Relaxed surfaces of Pd20Te7 (R-3)

Miller indices refer to the conventional cell with roughly a = 11.9 Å, c = 11.3 Å. A slab's termination, or an adsorbate's site, needn't be the most stable one. Unless it was free, the lattice is the bulk crystal's, which may come from another functional.

A (01-12) slab with O added as an adsorbate (1 O, 40 Pd and 14 Te atoms), relaxed in r2SCAN with the first 27 atoms held:
55
Lattice="7.8588 0 0 0 11.9622 0 0 0 23.8449" pbc="T T F"
Te 6.63 0.88 6.195
Te 5.065 8.342 6.514
Pd 2.867 6.562 6.581
Pd 4.084 1.633 6.697
Pd 1.188 1.902 6.778
Pd 0.24 7.305 6.778
Pd 5.728 5.845 7.048
Te 3.651 4.167 7.214
Pd 0.228 10.744 7.166
Pd 2.622 9.255 7.41
Pd 5.188 10.942 7.445
Pd 0.882 4.666 7.549
Pd 6.237 3.161 7.72
Te 2.493 11.876 8.023
Pd 6.699 8.71 8.634
Pd 7.597 0.923 8.841
Pd 4.115 7.379 8.868
Pd 2.354 2.821 9.129
Te 1.362 7.566 9.058
Pd 4.712 1.233 9.303
Pd 7.071 5.981 9.4
Pd 4.572 4.65 9.789
Pd 3.77 10.111 9.815
Te 7.722 3.411 9.872
Pd 0.949 10.064 9.892
Te 6.286 10.978 10.163
Pd 1.842 5.362 10.512
Pd 1.996 0.558 10.616
Te 5.334 7.014 11.127
Pd 7.788 7.867 11.44
Te 3.938 2.581 11.454
Pd 2.812 7.919 11.461
Pd 7.089 1.327 11.623
Pd 7.003 4.8 11.957
Pd 4.597 11.942 11.977
Pd 1.462 2.964 12.124
Te 2.396 10.416 12.241
Pd 7.458 10.553 12.395
Pd 4.27 5.093 12.472
Pd 5.072 9.107 12.791
Te 1.297 6.082 13.263
Pd 5.412 2.77 13.62
Pd 2.942 1.357 13.908
Pd 6.552 6.946 13.915
Pd 1.189 8.679 13.858
Te 0.121 1.813 14.126
Pd 3.572 7.178 14.165
Pd 5.889 0.072 14.438
Pd 2.61 4.148 14.404
Pd 7.563 4.333 14.582
Pd 3.453 10.428 14.599
Pd 0.883 11.361 14.674
Te 6.713 9.514 14.868
Te 5.04 5.095 15.132
O 4.035 0.304 15.26

A (01-12) slab with O added as an adsorbate (1 O, 40 Pd and 14 Te atoms), relaxed in r2SCAN with the first 27 atoms held:
55
Lattice="7.8588 0 0 0 11.9622 0 0 0 23.8449" pbc="T T F"
Te 6.63 0.88 6.195
Te 5.065 8.342 6.514
Pd 2.867 6.562 6.581
Pd 4.084 1.633 6.697
Pd 1.188 1.902 6.778
Pd 0.24 7.305 6.778
Pd 5.728 5.845 7.048
Te 3.651 4.167 7.214
Pd 0.228 10.744 7.166
Pd 2.622 9.255 7.41
Pd 5.188 10.942 7.445
Pd 0.882 4.666 7.549
Pd 6.237 3.161 7.72
Te 2.493 11.876 8.023
Pd 6.699 8.71 8.634
Pd 7.597 0.923 8.841
Pd 4.115 7.379 8.868
Pd 2.354 2.821 9.129
Te 1.362 7.566 9.058
Pd 4.712 1.233 9.303
Pd 7.071 5.981 9.4
Pd 4.572 4.65 9.789
Pd 3.77 10.111 9.815
Te 7.722 3.411 9.872
Pd 0.949 10.064 9.892
Te 6.286 10.978 10.163
Pd 1.842 5.362 10.512
Pd 1.992 0.54 10.637
Te 5.323 6.978 11.109
Pd 2.788 7.903 11.444
Te 3.953 2.544 11.495
Pd 7.757 7.888 11.459
Pd 7.05 1.383 11.629
Pd 6.991 4.866 11.984
Pd 4.61 11.905 11.983
Pd 1.431 3.036 12.057
Te 2.437 10.378 12.293
Pd 4.171 5.104 12.443
Pd 7.543 10.595 12.397
Pd 5.108 9.081 12.71
Te 1.265 6.126 13.256
Pd 5.475 2.908 13.606
Pd 2.983 1.431 13.789
Pd 1.128 8.699 13.867
Pd 6.521 7.025 13.989
Te 0.19 1.954 14.136
Pd 3.557 7.187 14.137
Pd 6.108 0.23 14.264
Pd 2.564 4.174 14.413
Pd 3.89 10.596 14.552
Pd 7.55 4.458 14.655
Pd 1.113 11.435 14.709
Te 6.621 9.676 14.828
Te 4.996 5.136 15.133
O 2.919 0.152 15.426

A (0001) slab with O added as an adsorbate (1 O, 60 Pd and 21 Te atoms), relaxed in r2SCAN with the first 41 atoms held:
82
Lattice="11.9622 0 0 5.9811 10.3596 0 0 0 25.2225" pbc="T T F"
Pd 2.453 0.46 6.472
Pd 10.337 1.894 6.472
Pd 5.153 8.005 6.472
Pd 7.559 1.282 6.583
Pd 3.312 3.172 6.583
Pd 7.073 5.905 6.583
Te 12.835 2.48 7.152
Pd 5.981 3.453 7.183
Te 7.693 8.363 7.152
Te 15.359 9.875 7.152
Te 4.937 1.061 7.276
Te 8.575 3.745 7.276
Pd 11.147 4.486 7.276
Te 4.432 5.553 7.276
Pd 14.465 7.411 7.276
Pd 10.274 8.822 7.276
Pd 0 0 7.903
Te 11.962 6.906 7.857
Pd 13.937 4.821 8.361
Pd 9.169 6.239 8.361
Pd 12.781 9.659 8.361
Pd 2.88 0.042 9.136
Pd 10.486 2.474 9.136
Pd 4.577 7.844 9.136
Pd 7.394 2.201 9.292
Pd 4.19 2.856 9.292
Pd 6.359 5.303 9.292
Pd 13.312 2.366 9.751
Pd 7.355 8.008 9.751
Pd 15.22 10.345 9.751
Pd 11.245 5.183 9.964
Pd 13.813 7.146 9.964
Pd 10.829 8.389 9.964
Pd 0 0 10.61
Pd 5.235 0.76 10.756
Pd 8.687 4.153 10.756
Pd 4.022 5.446 10.756
Te 13.535 4.704 11.096
Te 9.268 6.645 11.096
Te 13.083 9.37 11.096
Te 5.981 3.453 11.361
Te 2.687 0.241 11.622
Te 10.403 2.157 11.613
Te 4.854 7.932 11.642
Pd 3.2 2.739 11.963
Pd 6.773 6.169 11.953
Pd 7.894 1.471 12.055
Pd 12.078 6.86 12.132
Pd 10.611 4.535 12.838
Pd 7.088 8.885 12.753
Pd 16.121 10.174 12.812
Pd 12.647 1.696 12.918
Pd 10.71 9.201 12.904
Pd 14.815 6.847 13.059
Pd 4.712 4.647 13.352
Pd 5.405 1.689 13.474
Pd 7.736 4.007 13.479
Pd 13.506 4.42 13.619
Pd 9.132 6.813 13.604
Pd 13.496 9.329 13.576
Pd 2.827 0.469 14.226
Pd 10.247 2.195 14.442
Pd 5.071 8.036 14.524
Pd 11.994 7.029 14.849
Te 6.695 5.96 14.981
Te 0.139 0.186 15.144
Te 7.611 1.592 15.055
Te 11.298 4.463 15.382
Pd 7.73 8.398 15.409
Te 10.291 8.969 15.527
Pd 15.434 10.138 15.535
Pd 1.565 2.48 15.573
Pd 5.898 3.477 15.648
Te 14.51 7.647 15.613
Pd 4.279 5.703 15.888
Pd 8.756 3.817 16.061
Pd 4.588 1.151 16.182
Pd 9.647 6.478 16.232
Pd 12.722 9.687 16.157
Pd 13.617 5.177 16.29
O 7.824 5.597 16.677
Te 3.565 3.424 17.003

A (0001) slab with O added as an adsorbate (1 O, 60 Pd and 21 Te atoms), relaxed in r2SCAN with the first 41 atoms held:
82
Lattice="11.9622 0 0 5.9811 10.3596 0 0 0 25.2225" pbc="T T F"
Pd 2.453 0.46 6.472
Pd 10.337 1.894 6.472
Pd 5.153 8.005 6.472
Pd 7.559 1.282 6.583
Pd 3.312 3.172 6.583
Pd 7.073 5.905 6.583
Te 12.835 2.48 7.152
Pd 5.981 3.453 7.183
Te 7.693 8.363 7.152
Te 15.359 9.875 7.152
Te 4.937 1.061 7.276
Te 8.575 3.745 7.276
Pd 11.147 4.486 7.276
Te 4.432 5.553 7.276
Pd 14.465 7.411 7.276
Pd 10.274 8.822 7.276
Pd 0 0 7.903
Te 11.962 6.906 7.857
Pd 13.937 4.821 8.361
Pd 9.169 6.239 8.361
Pd 12.781 9.659 8.361
Pd 2.88 0.042 9.136
Pd 10.486 2.474 9.136
Pd 4.577 7.844 9.136
Pd 7.394 2.201 9.292
Pd 4.19 2.856 9.292
Pd 6.359 5.303 9.292
Pd 13.312 2.366 9.751
Pd 7.355 8.008 9.751
Pd 15.22 10.345 9.751
Pd 11.245 5.183 9.964
Pd 13.813 7.146 9.964
Pd 10.829 8.389 9.964
Pd 0 0 10.61
Pd 5.235 0.76 10.756
Pd 8.687 4.153 10.756
Pd 4.022 5.446 10.756
Te 13.535 4.704 11.096
Te 9.268 6.645 11.096
Te 13.083 9.37 11.096
Te 5.981 3.453 11.361
Te 10.431 2.043 11.634
Te 5.061 7.977 11.596
Te 2.723 0.64 11.671
Pd 6.767 6.076 11.931
Pd 7.926 1.45 11.964
Pd 11.887 6.855 12.161
Pd 7.519 8.746 12.436
Pd 12.884 2.309 12.552
Pd 14.681 7.164 12.68
Pd 15.884 9.972 12.805
Pd 10.653 4.363 13.011
Pd 10.354 9.182 12.956
Pd 4.689 4.866 13.332
Pd 5.706 1.345 13.523
Pd 7.621 3.907 13.463
Pd 13.544 4.819 13.63
Pd 9.055 6.598 13.582
Pd 13.096 9.306 13.621
Pd 3.277 2.646 13.979
Pd 9.849 1.951 14.319
Pd 2.243 0.233 14.416
Pd 4.797 7.687 14.352
Pd 11.551 6.64 14.863
Te 17.627 10.238 15.088
Pd 7.316 8.132 15.21
Pd 12.636 2.346 15.301
Te 6.549 5.641 15.303
Te 14.115 7.274 15.31
Te 9.849 8.615 15.535
Pd 14.974 9.826 15.534
Pd 5.494 3.272 15.556
Te 7.067 1.154 15.746
Te 10.722 4.158 15.667
Pd 3.908 5.487 15.932
Pd 4.409 0.773 16.036
Pd 8.241 3.446 16.114
Pd 9.043 6.119 16.233
Pd 12.33 9.023 16.234
Pd 13.172 4.895 16.307
Te 3.014 3.017 16.577
O 16.807 10.097 16.785

A (0001) slab with CO added as an adsorbate (1 C, 1 O, 60 Pd and 21 Te atoms), relaxed in r2SCAN with the first 41 atoms held:
83
Lattice="11.9622 0 0 5.9811 10.3596 0 0 0 25.2225" pbc="T T F"
Pd 2.453 0.46 6.472
Pd 10.337 1.894 6.472
Pd 5.153 8.005 6.472
Pd 7.559 1.282 6.583
Pd 3.312 3.172 6.583
Pd 7.073 5.905 6.583
Te 12.835 2.48 7.152
Pd 5.981 3.453 7.183
Te 7.693 8.363 7.152
Te 15.359 9.875 7.152
Te 4.937 1.061 7.276
Te 8.575 3.745 7.276
Pd 11.147 4.486 7.276
Te 4.432 5.553 7.276
Pd 14.465 7.411 7.276
Pd 10.274 8.822 7.276
Pd 0 0 7.903
Te 11.962 6.906 7.857
Pd 13.937 4.821 8.361
Pd 9.169 6.239 8.361
Pd 12.781 9.659 8.361
Pd 2.88 0.042 9.136
Pd 10.486 2.474 9.136
Pd 4.577 7.844 9.136
Pd 7.394 2.201 9.292
Pd 4.19 2.856 9.292
Pd 6.359 5.303 9.292
Pd 13.312 2.366 9.751
Pd 7.355 8.008 9.751
Pd 15.22 10.345 9.751
Pd 11.245 5.183 9.964
Pd 13.813 7.146 9.964
Pd 10.829 8.389 9.964
Pd 0 0 10.61
Pd 5.235 0.76 10.756
Pd 8.687 4.153 10.756
Pd 4.022 5.446 10.756
Te 13.535 4.704 11.096
Te 9.268 6.645 11.096
Te 13.083 9.37 11.096
Te 5.981 3.453 11.361
Te 2.704 0.235 11.633
Te 10.408 2.2 11.62
Te 4.858 7.952 11.629
Pd 7.919 1.434 11.978
Pd 3.206 2.74 11.977
Pd 6.784 6.147 11.999
Pd 12.053 6.883 12.111
Pd 7.085 8.884 12.757
Pd 16.131 10.201 12.813
Pd 12.65 1.706 12.901
Pd 10.546 4.604 12.853
Pd 10.731 9.266 12.943
Pd 14.809 6.833 13.027
Pd 4.705 4.636 13.378
Pd 5.464 1.732 13.478
Pd 7.742 3.848 13.492
Pd 13.481 4.426 13.611
Pd 9.135 6.961 13.621
Pd 13.517 9.33 13.563
Pd 2.754 0.435 14.262
Pd 10.138 2.232 14.385
Pd 5.003 8.071 14.495
Te 6.653 5.986 14.802
Pd 11.924 7.028 14.805
Te 12.024 0.223 15.124
Te 7.529 1.633 15.213
Te 11.289 4.455 15.362
Pd 7.604 8.368 15.484
Pd 15.368 10.162 15.531
Pd 1.516 2.5 15.575
Te 14.442 7.65 15.577
Te 10.18 8.958 15.574
Pd 5.944 3.606 15.802
Pd 4.249 5.765 15.905
Pd 4.598 1.227 16.088
Pd 12.639 9.645 16.108
Pd 8.752 3.863 16.223
Pd 13.583 5.2 16.275
Pd 9.569 6.43 16.341
Te 3.533 3.463 16.985
C 8.517 5.282 17.634
O 8.056 5.407 18.688

A (0001) slab with CO added as an adsorbate (1 C, 1 O, 60 Pd and 21 Te atoms), relaxed in r2SCAN with the first 41 atoms held:
83
Lattice="11.9622 0 0 5.9811 10.3596 0 0 0 25.2225" pbc="T T F"
Pd 2.453 0.46 6.472
Pd 10.337 1.894 6.472
Pd 5.153 8.005 6.472
Pd 7.559 1.282 6.583
Pd 3.312 3.172 6.583
Pd 7.073 5.905 6.583
Te 12.835 2.48 7.152
Pd 5.981 3.453 7.183
Te 7.693 8.363 7.152
Te 15.359 9.875 7.152
Te 4.937 1.061 7.276
Te 8.575 3.745 7.276
Pd 11.147 4.486 7.276
Te 4.432 5.553 7.276
Pd 14.465 7.411 7.276
Pd 10.274 8.822 7.276
Pd 0 0 7.903
Te 11.962 6.906 7.857
Pd 13.937 4.821 8.361
Pd 9.169 6.239 8.361
Pd 12.781 9.659 8.361
Pd 2.88 0.042 9.136
Pd 10.486 2.474 9.136
Pd 4.577 7.844 9.136
Pd 7.394 2.201 9.292
Pd 4.19 2.856 9.292
Pd 6.359 5.303 9.292
Pd 13.312 2.366 9.751
Pd 7.355 8.008 9.751
Pd 15.22 10.345 9.751
Pd 11.245 5.183 9.964
Pd 13.813 7.146 9.964
Pd 10.829 8.389 9.964
Pd 0 0 10.61
Pd 5.235 0.76 10.756
Pd 8.687 4.153 10.756
Pd 4.022 5.446 10.756
Te 13.535 4.704 11.096
Te 9.268 6.645 11.096
Te 13.083 9.37 11.096
Te 5.981 3.453 11.361
Te 2.692 0.262 11.63
Te 10.406 2.196 11.627
Te 4.848 7.917 11.638
Pd 6.772 6.232 11.932
Pd 3.258 2.782 11.958
Pd 7.872 1.51 12.064
Pd 11.97 6.835 12.11
Pd 16.022 10.147 12.67
Pd 12.73 1.73 12.796
Pd 7.04 8.953 12.849
Pd 10.671 9.211 12.863
Pd 10.532 4.51 12.993
Pd 14.719 6.84 12.956
Pd 7.635 4.093 13.429
Pd 4.722 4.71 13.38
Pd 5.37 1.625 13.452
Pd 13.434 4.401 13.595
Pd 9.083 6.883 13.573
Pd 13.413 9.318 13.66
Pd 2.852 0.468 14.286
Pd 5.196 7.516 14.363
Pd 10.478 2.006 14.462
Pd 12.12 6.918 14.818
Te 7.735 1.439 14.882
Te 0.228 0.04 15.059
Te 10.299 8.772 15.433
Pd 15.608 9.844 15.383
Pd 1.389 2.407 15.539
Te 11.294 4.372 15.535
Te 7.052 5.702 15.507
Te 14.66 7.404 15.538
Pd 7.677 8.279 15.502
Pd 5.914 3.271 15.609
Pd 8.773 3.666 15.899
Pd 4.446 5.508 16.106
Pd 4.766 0.885 16.151
Pd 13.724 5.029 16.25
Pd 9.625 6.318 16.17
Pd 12.923 9.461 16.361
Te 3.552 3.129 16.894
C 12.789 9.84 18.236
O 12.746 10.113 19.341

A (0001) slab (60 Pd and 21 Te atoms), relaxed in r2SCAN with the first 41 atoms held:
81
Lattice="11.9622 0 0 5.9811 10.3596 0 0 0 25.2225" pbc="T T F"
Pd 2.453 0.46 6.472
Pd 10.337 1.894 6.472
Pd 5.153 8.005 6.472
Pd 7.559 1.282 6.583
Pd 3.312 3.172 6.583
Pd 7.073 5.905 6.583
Te 12.835 2.48 7.152
Pd 5.981 3.453 7.183
Te 7.693 8.363 7.152
Te 15.359 9.875 7.152
Te 4.937 1.061 7.276
Te 8.575 3.745 7.276
Pd 11.147 4.486 7.276
Te 4.432 5.553 7.276
Pd 14.465 7.411 7.276
Pd 10.274 8.822 7.276
Pd 0 0 7.903
Te 11.962 6.906 7.857
Pd 13.937 4.821 8.361
Pd 9.169 6.239 8.361
Pd 12.781 9.659 8.361
Pd 2.88 0.042 9.136
Pd 10.486 2.474 9.136
Pd 4.577 7.844 9.136
Pd 7.394 2.201 9.292
Pd 4.19 2.856 9.292
Pd 6.359 5.303 9.292
Pd 13.312 2.366 9.751
Pd 7.355 8.008 9.751
Pd 15.22 10.345 9.751
Pd 11.245 5.183 9.964
Pd 13.813 7.146 9.964
Pd 10.829 8.389 9.964
Pd 0 0 10.61
Pd 5.235 0.76 10.756
Pd 8.687 4.153 10.756
Pd 4.022 5.446 10.756
Te 13.535 4.704 11.096
Te 9.268 6.645 11.096
Te 13.083 9.37 11.096
Te 5.981 3.453 11.361
Te 2.723 0.269 11.648
Te 10.397 2.209 11.65
Te 4.851 7.928 11.63
Pd 6.77 6.232 11.927
Pd 7.915 1.472 12.004
Pd 3.309 2.791 11.982
Pd 11.98 6.87 12.103
Pd 12.75 1.75 12.758
Pd 7.051 8.949 12.834
Pd 16.113 10.15 12.77
Pd 14.704 6.862 12.937
Pd 10.685 9.226 12.934
Pd 10.529 4.554 12.989
Pd 5.467 1.642 13.447
Pd 7.627 4.052 13.407
Pd 4.727 4.799 13.392
Pd 13.426 4.412 13.585
Pd 9.068 6.928 13.566
Pd 13.45 9.368 13.575
Pd 2.807 0.458 14.313
Pd 10.443 2.052 14.435
Pd 5.103 7.658 14.409
Pd 11.961 6.83 14.806
Te 0.108 0.019 15.013
Te 7.438 1.308 15.262
Te 6.93 5.73 15.395
Pd 13.26 2.396 15.514
Te 14.537 7.419 15.514
Pd 7.622 8.3 15.511
Te 10.225 8.771 15.531
Pd 15.451 9.934 15.459
Pd 5.792 3.368 15.632
Te 11.173 4.331 15.568
Pd 8.635 3.565 15.91
Pd 4.77 0.913 16.147
Pd 4.333 5.594 16.115
Pd 13.616 5.026 16.239
Pd 9.467 6.257 16.157
Pd 12.752 9.254 16.2
Te 3.454 3.152 16.86

A (01-12) slab with C added as an adsorbate (1 C, 40 Pd and 14 Te atoms), relaxed in RPBE with the first 35 atoms held:
55
Lattice="7.977 0 0 0 12.1166 0 0 0 23.8529" pbc="T T F"
Te 6.616 0.874 6.107
Pd 2.857 6.676 6.454
Te 5.028 8.465 6.478
Pd 1.077 1.918 6.607
Pd 4.048 1.677 6.679
Pd 0.178 7.469 6.719
Pd 5.751 5.933 6.968
Pd 0.106 10.879 7.031
Te 3.644 4.26 7.173
Pd 2.587 9.4 7.384
Pd 5.13 11.101 7.393
Pd 0.846 4.745 7.456
Pd 6.301 3.175 7.644
Te 2.41 12.042 7.978
Pd 6.648 8.851 8.631
Pd 7.744 0.939 8.83
Pd 4.049 7.416 8.875
Pd 2.324 2.789 9.02
Te 1.279 7.689 9.047
Pd 4.793 1.264 9.334
Pd 7.098 6.058 9.359
Te 7.808 3.474 9.84
Pd 4.586 4.623 9.761
Pd 0.898 10.267 9.801
Pd 3.796 10.196 9.881
Te 6.321 11.164 10.156
Pd 1.8 5.401 10.42
Pd 1.876 0.657 10.933
Te 5.331 7.011 11.197
Te 3.844 2.584 11.513
Pd 7.857 7.979 11.472
Pd 7.067 1.436 11.592
Pd 2.777 7.908 11.552
Pd 4.554 0 11.994
Pd 6.859 4.795 12.019
Pd 1.28 3.249 12.238
Te 2.385 10.473 12.336
Pd 7.507 10.659 12.398
Pd 4.136 5.018 12.553
Pd 4.947 9.293 12.984
Te 1.18 6.054 13.293
Pd 2.694 1.453 13.896
Pd 6.479 6.973 13.93
Pd 1.112 8.722 13.925
Te 7.882 1.792 14.173
Pd 3.506 7.146 14.265
Pd 5.983 12.025 14.412
Pd 2.542 4.221 14.673
Pd 7.442 4.324 14.677
C 4.239 0.705 14.814
Pd 5.114 2.512 14.846
Pd 3.46 11.016 14.834
Pd 0.741 11.415 14.831
Te 6.747 9.482 14.994
Te 4.97 5.192 15.413

A (01-12) slab with C added as an adsorbate (1 C, 40 Pd and 14 Te atoms), relaxed in RPBE with the first 35 atoms held:
55
Lattice="7.977 0 0 0 12.1166 0 0 0 23.8529" pbc="T T F"
Te 6.616 0.874 6.107
Pd 2.857 6.676 6.454
Te 5.028 8.465 6.478
Pd 1.077 1.918 6.607
Pd 4.048 1.677 6.679
Pd 0.178 7.469 6.719
Pd 5.751 5.933 6.968
Pd 0.106 10.879 7.031
Te 3.644 4.26 7.173
Pd 2.587 9.4 7.384
Pd 5.13 11.101 7.393
Pd 0.846 4.745 7.456
Pd 6.301 3.175 7.644
Te 2.41 12.042 7.978
Pd 6.648 8.851 8.631
Pd 7.744 0.939 8.83
Pd 4.049 7.416 8.875
Pd 2.324 2.789 9.02
Te 1.279 7.689 9.047
Pd 4.793 1.264 9.334
Pd 7.098 6.058 9.359
Te 7.808 3.474 9.84
Pd 4.586 4.623 9.761
Pd 0.898 10.267 9.801
Pd 3.796 10.196 9.881
Te 6.321 11.164 10.156
Pd 1.8 5.401 10.42
Pd 1.876 0.657 10.933
Te 5.331 7.011 11.197
Te 3.844 2.584 11.513
Pd 7.857 7.979 11.472
Pd 7.067 1.436 11.592
Pd 2.777 7.908 11.552
Pd 4.554 0 11.994
Pd 6.859 4.795 12.019
Te 2.365 10.441 12.211
Pd 1.312 3.218 12.297
Pd 3.997 5.125 12.452
Pd 7.528 10.818 12.52
Pd 5.074 9.25 12.708
Te 1.209 6.158 13.333
Pd 5.381 2.892 13.718
Pd 2.827 1.487 14.043
Pd 6.507 7.061 14.001
Pd 1.059 8.803 13.962
Te 7.875 1.758 14.145
Pd 3.524 7.213 14.307
Pd 5.183 0.08 14.698
Pd 2.599 4.267 14.672
Pd 7.615 4.378 14.661
Te 6.596 9.734 14.878
Pd 3.546 9.999 14.922
Pd 1.214 11.552 14.927
C 3.223 11.919 14.972
Te 5.055 5.175 15.287
